Relaxed point defects in TiV3 (Immm)

Each is one defect in a periodic cell, named by the atoms that it adds and removes. Nearby atoms may have rearranged, and its site needn't be the most stable one. Unless it was free, the lattice is the bulk crystal's, which may come from another functional.

One Ti vacancy (Ti15V48, net moment 0.6 μB), relaxed in r2SCAN:
63
Lattice="3.2648 0 -8.7867 -6.1872 8.7993 0.122 6.1872 8.7993 -0.122" pbc="T T T"
Ti 3.356 4.381 -8.759
V 4.847 6.595 -8.807
Ti 6.395 8.817 -8.825
V 4.853 11.044 -8.793
V 7.892 10.994 -8.848
Ti 3.308 13.262 -8.781
Ti 0.214 4.467 -8.704
V -1.372 6.74 -8.688
V 1.724 6.684 -8.741
V -2.882 8.841 -8.662
V 1.751 15.433 -8.735
V 3.347 2.21 -6.764
V 6.336 6.633 -6.716
V 7.953 8.821 -6.702
V 6.347 11.035 -6.7
V 1.751 4.46 -6.569
V 0.126 6.668 -6.61
V 3.219 6.679 -6.642
V 1.681 8.884 -6.58
V 4.819 8.852 -6.585
V 3.236 11.043 -6.606
V 0.065 11.06 -6.611
V 1.712 13.217 -6.563
V 4.832 13.239 -6.592
V 3.219 15.419 -6.639
V 4.837 4.524 -6.533
V -1.398 8.762 -6.453
V 6.33 8.848 -4.482
Ti 1.687 2.243 -4.395
V 0.138 4.44 -4.37
V 3.219 4.469 -4.428
Ti 1.663 6.682 -4.394
Ti 4.763 6.673 -4.446
V 0.112 8.849 -4.351
V 3.224 8.864 -4.395
Ti -1.418 11.042 -4.361
Ti 1.672 11.037 -4.37
Ti 4.795 11.035 -4.43
V 3.232 13.22 -4.399
Ti 1.675 15.417 -4.39
Ti -1.42 6.627 -4.317
V -2.973 8.826 -4.305
V 0.126 13.239 -4.332
V 1.61 4.526 -2.31
V 3.208 6.67 -2.192
V -4.605 8.783 -2.151
V -1.512 8.848 -2.152
V 1.614 8.849 -2.233
V 4.773 8.849 -2.21
V 3.228 11.025 -2.192
V 1.628 13.226 -2.23
V -1.492 13.258 -2.158
V -1.438 4.423 -2.124
V -2.994 6.638 -2.055
V 0.096 6.659 -2.116
V 0.114 11.043 -2.13
V -3.006 11.063 -2.088
V 0.107 15.435 -2.129
V 0.26 2.211 -1.999
Ti 0.027 8.834 0
Ti -3.253 9.08 0.035
V -1.406 11.052 0.009
Ti -3.143 13.101 0.029

One V vacancy (Ti16V47, net moment 1.3 μB), relaxed in r2SCAN:
63
Lattice="3.2648 0 -8.7867 -6.1872 8.7993 0.122 6.1872 8.7993 -0.122" pbc="T T T"
V 7.802 10.999 -8.852
Ti 3.337 0.12 -8.761
Ti 3.337 4.279 -8.761
Ti 6.36 8.774 -8.842
Ti 0.173 4.425 -8.72
V 3.273 2.2 -6.687
V 6.297 6.592 -6.722
V 7.899 8.783 -6.69
V 6.292 10.999 -6.709
V 1.712 4.415 -6.568
V 0.109 6.607 -6.6
V 3.193 6.621 -6.646
V 1.665 8.823 -6.575
V 4.785 8.804 -6.601
V 0 10.999 -6.626
V 3.191 10.999 -6.627
V 1.665 13.175 -6.575
V 4.785 13.194 -6.601
V 3.193 15.377 -6.646
V 4.8 4.476 -6.528
V -1.387 8.723 -6.406
V 6.279 8.805 -4.506
Ti 4.737 10.999 -4.461
Ti 1.636 2.2 -4.393
V 0.092 4.394 -4.384
V 3.179 4.421 -4.424
Ti 1.63 6.625 -4.398
Ti 4.728 6.625 -4.449
V 3.179 8.817 -4.424
Ti 1.622 10.999 -4.387
V 3.179 13.181 -4.424
Ti 1.63 15.373 -4.398
Ti -1.459 6.574 -4.327
V -3.008 8.778 -4.302
V 0.079 8.805 -4.341
Ti -1.465 10.999 -4.332
V 0.079 13.194 -4.341
V 1.559 4.476 -2.32
V 4.694 8.823 -2.273
V -1.493 4.376 -2.151
V 3.165 6.621 -2.201
V -4.628 8.723 -2.198
V -1.54 8.783 -2.158
V 1.573 8.804 -2.246
V 3.168 10.999 -2.221
V -1.54 13.215 -2.158
V 1.573 13.194 -2.246
V 0.171 2.2 -2.1
V -3.022 6.578 -2.079
V 0.062 6.592 -2.126
V 0.066 10.999 -2.138
V 0.062 15.406 -2.126
V -3.102 10.999 -2.039
V 4.64 6.599 -0.091
V 1.547 6.538 -0.03
V -1.547 6.599 0.03
Ti -0.001 8.774 -0.006
Ti -3.166 8.919 0.035
V -1.444 10.999 0.004
V 1.547 10.999 -0.03
Ti -3.166 13.079 0.035
Ti -0.001 13.224 -0.006
V -4.64 6.661 0.091
